Relaxed structures: amorphous SiO2/HfO2 with an oxide layer of 50% Eu and 50% Ta

Each slab has the added oxide between SiO2 below and HfO2 above. Learned potentials melted, quenched and relaxed it. DFT then relaxed only its middle, for up to 12 steps.

A slab (Eu4Hf24O112Si24Ta4), relaxed in r2SCAN:
168
Lattice="10.5 0 0 0 10.5 0 0 0 30" pbc="T T F"
O 8.124 0.929 5.481
O 7.974 6.078 5.625
O 9.106 3.44 5.682
O 7.489 8.835 5.698
O 5.513 0.102 5.794
O 0.269 1.223 5.753
Si 9.298 1.867 6.119
Si 7.098 10.354 6.143
O 2.879 0.58 6.293
O 4.642 2.486 6.386
Si 8.251 4.642 6.404
O 5.643 7.14 6.418
Si 7.268 7.373 6.379
O 6.774 4.021 6.603
O 4.247 4.987 6.64
O 1.047 9.253 6.558
Si 1.318 0.357 6.674
Si 4.408 0.924 6.678
O 2.831 7.26 6.737
Si 5.257 3.793 7.072
Si 4.265 6.544 7.061
Si 1.547 7.996 7.464
O 9.171 1.807 7.739
O 0.276 7.023 7.747
O 7.22 0.104 7.755
O 9.016 5.047 7.793
O 8.074 7.434 7.812
O 1.049 0.831 8.211
O 4.71 0.629 8.268
Si 9.333 6.546 8.367
O 5.75 8.758 8.571
O 5.366 3.629 8.685
O 4.401 6.579 8.682
Si 6.03 10.327 8.808
Si 10.263 1.562 8.892
O 2.059 8.61 8.871
O 2.837 3.448 9.245
Si 4.91 7.797 9.645
O 0.289 2.88 9.659
Si 4.393 3.463 9.914
O 9.707 0.517 10.014
O 9.428 6.752 9.96
Si 1.647 3.338 10.393
Si 2.193 8.748 10.436
O 6.207 10.493 10.4
O 3.798 8.667 10.505
O 5.038 2.201 10.684
O 5.674 7.151 10.903
O 1.318 7.505 11.009
O 4.604 4.562 11.095
O 1.316 4.731 11.137
O 1.484 10.066 11.052
Si 10.208 7.378 11.231
Si 10.387 10.367 11.347
Si 5.527 0.93 11.538
O 2.176 2.326 11.563
O 9.697 8.881 11.633
O 4.114 0.625 12.31
O 10.056 6.282 12.44
Si 5.516 7.24 12.527
O 10.258 0.888 12.57
Si 0.863 5.236 12.611
O 6.675 1.045 12.673
Si 5.011 4.35 12.668
Si 3.158 1.865 12.778
O 7.008 7.249 13.007
O 6.562 4.024 13.106
O 4.021 3.191 13.243
O 4.737 5.866 13.232
O 4.468 8.276 13.199
O 1.953 6.161 13.35
O 0.434 3.984 13.575
O 2.294 1.338 14.075
Hf 0.148 1.824 14.273
O 8.369 2.436 14.393
Si 7.49 3.895 14.475
Hf 3.239 7.26 14.457
Ta 7.012 0.838 14.571
Eu 8.364 7.467 14.575
O 5.14 0.956 14.829
O 8.488 5.109 14.836
O 7.482 9.615 14.795
O 2.499 9.093 15.241
O 10.285 0.221 15.268
O 10.408 7.634 15.452
Eu 0.361 5.139 15.635
Ta 3.486 0.317 15.727
O 6.381 3.659 15.665
O 2.283 6.106 15.848
O 0.801 2.835 16.034
O 4.707 7.147 15.953
Hf 0.585 9.221 16.364
O 7.202 1.23 16.575
O 3.673 2.121 16.581
O 7.445 7.159 16.676
O 4.721 9.919 16.792
O 1.921 0.429 16.968
Hf 5.556 2.661 17.16
Hf 5.639 8.222 17.333
Eu 3.511 5.917 17.541
O 9.726 5.38 17.589
Ta 1.68 2.295 17.722
O 9.62 9.98 17.879
Ta 7.938 5.859 18.024
O 2.022 4.237 18.054
O 0.944 8.165 18.13
O 4.673 4.112 18.188
Hf 7.908 0.434 18.27
O 7.337 4.098 18.442
O 4.014 7.956 18.498
O 0.097 2.809 18.73
O 6.935 9.276 18.68
O 6.277 1.736 18.876
O 6.288 6.748 18.87
O 3.032 2.075 19.107
Eu 0.327 5.123 19.596
O 8.708 6.583 19.619
Hf 0.193 9.234 19.578
O 0.874 0.545 19.692
O 2.869 5.872 19.821
Hf 3.512 3.774 19.887
O 8.573 1.388 19.956
Hf 7.179 3.007 20.137
Hf 7.204 7.978 20.255
Hf 3.511 7.684 20.37
Hf 10.442 2.012 20.549
O 9.04 3.772 20.736
O 1.864 8.693 20.714
O 8.905 9.025 20.661
O 1.597 3.611 20.78
O 5.375 3.709 20.755
O 5.339 8.486 20.829
O 0.103 0.128 22.366
O 3.602 0.135 22.362
O 7.103 0.135 22.364
O 0.106 5.378 22.369
O 3.603 5.386 22.367
O 7.102 5.387 22.37
O 0.105 2.852 22.56
O 3.604 2.86 22.563
O 7.107 2.861 22.558
O 0.103 8.102 22.551
O 3.604 8.108 22.565
O 7.102 8.109 22.563
Hf 5.355 3.978 22.848
Hf 1.852 9.222 22.844
Hf 5.353 9.225 22.85
Hf 8.854 9.224 22.845
Hf 1.853 3.973 22.852
Hf 8.857 3.975 22.851
Hf 3.602 1.387 23.948
Hf 7.104 1.391 23.947
Hf 0.103 6.639 23.949
Hf 0.103 1.384 23.951
Hf 3.603 6.637 23.953
Hf 7.103 6.641 23.954
O 1.852 0.092 24.316
O 5.35 0.097 24.319
O 8.852 0.094 24.318
O 1.856 5.345 24.324
O 5.351 5.346 24.322
O 8.854 5.346 24.323
O 1.851 2.534 24.38
O 5.356 2.537 24.372
O 8.854 2.536 24.377
O 1.848 7.787 24.375
O 5.354 7.788 24.381
O 8.857 7.789 24.374

A slab (Eu4Hf24O112Si24Ta4), relaxed in r2SCAN:
168
Lattice="10.5 0 0 0 10.5 0 0 0 29" pbc="T T F"
O 4.651 5.591 5.149
O 7.371 4.934 5.177
O 1.428 1.684 5.424
O 9.384 2.866 5.419
O 2.756 3.813 5.385
O 6.246 7.569 5.363
O 9.777 0.232 5.688
Si 6.162 5.963 5.666
O 4.251 1.66 5.851
Si 10.389 1.69 5.992
O 6.855 2.518 6.029
Si 8.045 3.649 6.005
Si 3.29 5.213 5.968
O 2.093 6.323 5.98
O 6.211 10.37 5.989
Si 2.782 2.344 6.073
O 8.3 8.687 6.137
O 0.492 8.458 6.327
Si 6.706 8.83 6.309
Si 5.757 1.38 6.464
Si 9.676 9.382 6.572
Si 1.117 7.121 7.018
O 6.214 5.723 7.271
O 8.59 4.231 7.445
O 3.717 4.89 7.498
O 10.267 6.33 7.504
O 10.495 1.789 7.624
O 2.528 2.356 7.691
O 6.161 8.542 7.806
O 5.701 1.542 8.077
O 9.468 9.701 8.143
O 0.676 4.146 8.309
Si 9.78 4.975 8.27
Si 5.046 5.304 8.303
O 2.06 7.514 8.29
Si 1.121 2.605 8.466
O 5.516 4.006 9.148
O 1.412 9.963 9.129
O 4.892 6.611 9.241
Si 5.389 8.165 9.191
O 3.993 9.028 9.303
Si 5.914 2.46 9.398
Si 2.412 8.68 9.389
Si 10.301 9.974 9.46
O 7.496 2.339 9.77
O 9.272 5.132 9.815
O 1.369 2.147 9.953
O 9.65 0.775 10.139
O 10.008 8.699 10.407
O 6.378 8.39 10.46
O 5.069 1.909 10.677
Si 8.29 1.353 10.767
O 2.036 8.23 10.921
O 7.302 0.174 11.22
Si 9.916 5.106 11.309
Si 1.437 2.658 11.483
O 0.492 3.957 11.541
O 0.217 6.463 11.534
Si 0.507 8.012 11.469
O 2.982 3.071 11.755
Si 6.841 9.231 11.774
O 8.743 2.206 12.066
Si 4.353 2.303 12.074
O 0.999 1.531 12.492
O 8.82 5.017 12.546
O 5.539 9.352 12.727
O 8.006 8.683 12.755
O 0.26 8.7 12.9
O 4.03 0.98 13.019
O 5.255 3.315 12.969
Si 8.785 1.801 13.609
Si 4.582 10.098 13.771
Eu 1.494 10.421 13.803
O 9.435 0.357 13.981
O 7.219 1.639 14.049
O 3.172 4.864 14.108
O 5.977 5.95 14.173
O 3.315 9.246 14.208
Ta 9.203 8.897 14.334
Ta 9.251 5.138 14.392
O 0.433 5.691 14.387
O 9.498 3.014 14.502
Ta 4.922 4.479 14.465
O 8.657 7.001 14.628
O 5.383 10.459 15.169
O 0.294 8.81 15.367
O 1.048 0.915 15.72
Ta 6.503 1.432 15.783
O 5.494 3.002 15.776
Eu 2.172 5.762 15.796
O 7.968 9.294 15.83
Eu 6.768 7.1 15.857
O 8.119 4.988 16.067
O 4.447 5.263 16.308
Hf 10.336 2.2 16.417
O 8.196 1.769 16.476
O 0.766 4.083 16.477
Eu 1.096 9.575 17.337
O 3.147 8.075 17.584
O 6.083 0.621 17.731
O 9.819 0.5 17.844
O 9.576 8.412 17.804
O 6.289 8.547 17.786
O 2.975 0.28 17.93
O 6.426 5.996 17.887
O 1.213 2.217 18.023
Hf 8.143 9.721 17.97
Hf 8.137 4.762 18.069
O 2.673 5.303 18.149
O 9.92 5.789 18.109
Hf 4.782 4.604 18.177
Hf 4.492 9.545 18.206
O 9.434 3.256 18.426
O 6.598 3.507 18.631
Hf 0.868 4.321 18.561
O 4.22 2.846 18.986
O 1.156 8.214 19.333
Hf 2.634 1.63 19.414
Hf 6.121 1.738 19.43
Hf 2.77 7.042 19.396
Hf 10.072 1.662 19.527
Hf 6.372 7.263 19.523
Hf 9.869 7.274 19.469
O 7.995 0.783 19.741
O 4.529 8.256 19.74
O 8.014 8.456 19.689
O 4.65 5.72 19.845
O 4.582 0.44 19.925
O 8.023 5.816 19.9
O 1.063 0.379 19.992
O 1.044 5.819 20.016
O 1.081 3.068 20.152
O 2.802 1.657 21.583
O 6.296 1.655 21.577
O 9.805 1.658 21.575
O 2.802 6.905 21.58
O 6.299 6.906 21.58
O 9.803 6.909 21.577
O 2.8 4.383 21.773
O 6.297 4.384 21.769
O 9.799 4.386 21.77
O 2.803 9.632 21.771
O 6.298 9.634 21.775
O 9.802 9.638 21.771
Hf 1.053 0.254 22.064
Hf 4.55 0.252 22.069
Hf 8.05 0.251 22.062
Hf 1.049 5.503 22.063
Hf 4.549 5.504 22.064
Hf 8.049 5.503 22.063
Hf 2.799 2.919 23.165
Hf 6.298 2.918 23.158
Hf 9.8 2.917 23.158
Hf 2.8 8.168 23.163
Hf 6.3 8.167 23.163
Hf 9.801 8.17 23.159
O 1.05 1.629 23.535
O 4.551 1.629 23.537
O 8.051 1.628 23.528
O 1.05 6.88 23.531
O 4.549 6.878 23.535
O 8.051 6.879 23.532
O 1.047 4.069 23.588
O 4.55 4.071 23.591
O 8.047 4.068 23.584
O 1.05 9.321 23.589
O 4.548 9.319 23.595
O 8.05 9.319 23.588

A slab (Eu4Hf24O112Si24Ta4), relaxed in r2SCAN:
168
Lattice="10.5 0 0 0 10.5 0 0 0 30" pbc="T T F"
O 0.847 8.879 5.365
O 0.932 1.259 5.581
O 0.265 6.257 5.692
O 2.784 7.264 5.708
Si 1.23 7.497 6.136
Si 0.783 10.255 6.216
O 1.045 3.868 6.286
O 5.348 8.243 6.318
O 8.918 4.305 6.354
O 4.71 5.647 6.445
Si 10.377 4.962 6.599
Si 4.135 7.156 6.564
Si 1.398 2.364 6.71
O 9.794 10.191 6.813
O 8.168 1.87 6.936
O 2.973 2.084 7.012
O 4.761 0.127 7.102
O 6.418 3.913 7.133
O 2.071 10.156 7.235
Si 7.937 3.423 7.309
O 7.31 9.97 7.317
Si 5.804 9.42 7.386
Si 8.584 0.428 7.56
Si 3.33 0.616 7.641
Si 5.347 4.935 7.761
O 1.03 7.616 7.765
O 0.608 2.029 8.091
O 3.703 7.353 8.123
O 10.328 5.417 8.161
O 4.253 4.157 8.67
O 5.888 6.121 8.783
O 8.192 3.64 8.883
Si 0.256 6.779 8.93
O 5.713 8.797 8.889
O 9.165 0.664 9.082
O 3.46 0.611 9.249
Si 4.938 7.411 9.18
O 9.584 7.768 9.486
Si 10.333 1.701 9.565
O 6.292 2.917 10.345
Si 4.737 3.6 10.303
O 1.103 6.324 10.27
Si 7.903 3.329 10.415
O 1.133 1.364 10.476
Si 2.762 1.145 10.584
O 9.353 2.53 10.643
O 4.61 7.463 10.745
O 7.269 7.633 10.742
O 3.573 2.55 10.792
Si 8.802 8.077 10.881
O 7.997 4.554 11.499
O 4.8 4.687 11.51
Si 5.905 7.902 11.639
O 2.935 10.429 11.614
O 8.986 9.382 11.742
Si 0.634 6.188 11.803
O 9.51 6.8 11.821
O 5.868 9.352 12.246
O 0.026 4.788 12.389
Si 8.957 5.303 12.548
O 6.104 6.786 12.798
O 1.509 6.939 12.868
Si 2.857 9.971 13.166
O 8.344 1.716 13.427
Ta 5.348 5.192 13.39
Eu 7.565 10.042 13.358
O 6.268 3.486 13.539
O 3.498 8.47 13.514
O 1.367 9.907 13.728
O 3.751 0.603 13.87
O 3.598 5.766 13.857
O 8.388 5.694 13.951
Si 2.699 7.126 13.968
Eu 10.388 0.873 14.318
Si 7.166 2.406 14.332
O 6.176 1.109 14.524
O 1.581 2.306 14.561
Si 4.685 0.889 15.141
O 6.104 5.599 15.107
O 8.907 9.734 15.134
O 2.195 7.263 15.507
O 7.693 2.842 15.77
O 4.072 2.226 15.88
O 9.547 4.709 15.971
Ta 7.841 5.913 15.961
O 4.706 10.143 16.1
O 10.107 1.928 16.259
Ta 2.192 2.252 16.258
O 9.345 7.199 16.442
O 1.795 0.423 16.784
Eu 3.127 8.978 16.845
O 1.555 3.91 16.934
Eu 0.709 6.032 16.903
O 6.971 7.483 16.882
Hf 8.48 9.079 16.967
Ta 9.086 3.196 17.119
O 7.173 0.007 17.244
O 7.426 4.755 17.381
O 9.924 9.668 18.35
O 7.844 2.436 18.538
O 9.92 4.748 18.487
O 4.699 8.849 18.549
O 2.5 2.138 18.585
O 10.412 2.199 18.721
O 4.998 5.623 18.727
O 5.351 2.275 18.832
O 2.031 5.673 18.81
Hf 6.107 7.382 18.848
O 2.097 9.138 18.768
Hf 1.225 0.413 18.923
Hf 6.533 0.591 18.964
Hf 1.335 3.819 19.098
Hf 6.462 4.104 19.194
O 7.524 8.808 19.225
O 7.448 6.058 19.606
Hf 9.179 9.264 20.228
O 7.968 0.556 20.35
Hf 3.894 2.114 20.251
Hf 9.11 2.207 20.295
Hf 9.201 5.538 20.284
Hf 3.603 5.745 20.281
Hf 3.6 9.062 20.298
O 2.649 0.456 20.421
O 2.745 3.842 20.518
O 5.189 0.344 20.609
O 7.955 3.845 20.578
O 9.965 7.41 20.563
O 10.489 0.382 20.664
O 2.663 7.404 20.727
O 5.211 7.449 20.701
O 0.035 3.881 20.77
O 5.215 3.934 20.764
O 4.057 2.159 22.368
O 9.304 2.157 22.364
O 4.052 5.651 22.37
O 9.301 5.651 22.372
O 4.055 9.15 22.371
O 9.304 9.148 22.37
O 1.33 2.153 22.564
O 6.581 2.152 22.56
O 1.327 5.652 22.573
O 6.579 5.651 22.567
O 1.329 9.15 22.567
O 6.58 9.151 22.564
Hf 0.218 0.402 22.851
Hf 5.467 0.402 22.854
Hf 0.214 3.902 22.857
Hf 5.464 3.901 22.852
Hf 0.215 7.401 22.86
Hf 5.465 7.399 22.854
Hf 8.052 2.152 23.948
Hf 2.802 2.152 23.952
Hf 2.801 5.65 23.956
Hf 8.05 5.65 23.955
Hf 2.8 9.15 23.955
Hf 8.05 9.15 23.953
O 4.095 0.404 24.323
O 9.343 0.404 24.318
O 4.093 3.901 24.326
O 9.343 3.9 24.328
O 4.092 7.401 24.325
O 9.342 7.402 24.33
O 1.655 0.403 24.378
O 6.904 0.404 24.378
O 1.652 3.9 24.384
O 6.902 3.9 24.378
O 1.652 7.404 24.387
O 6.902 7.402 24.38
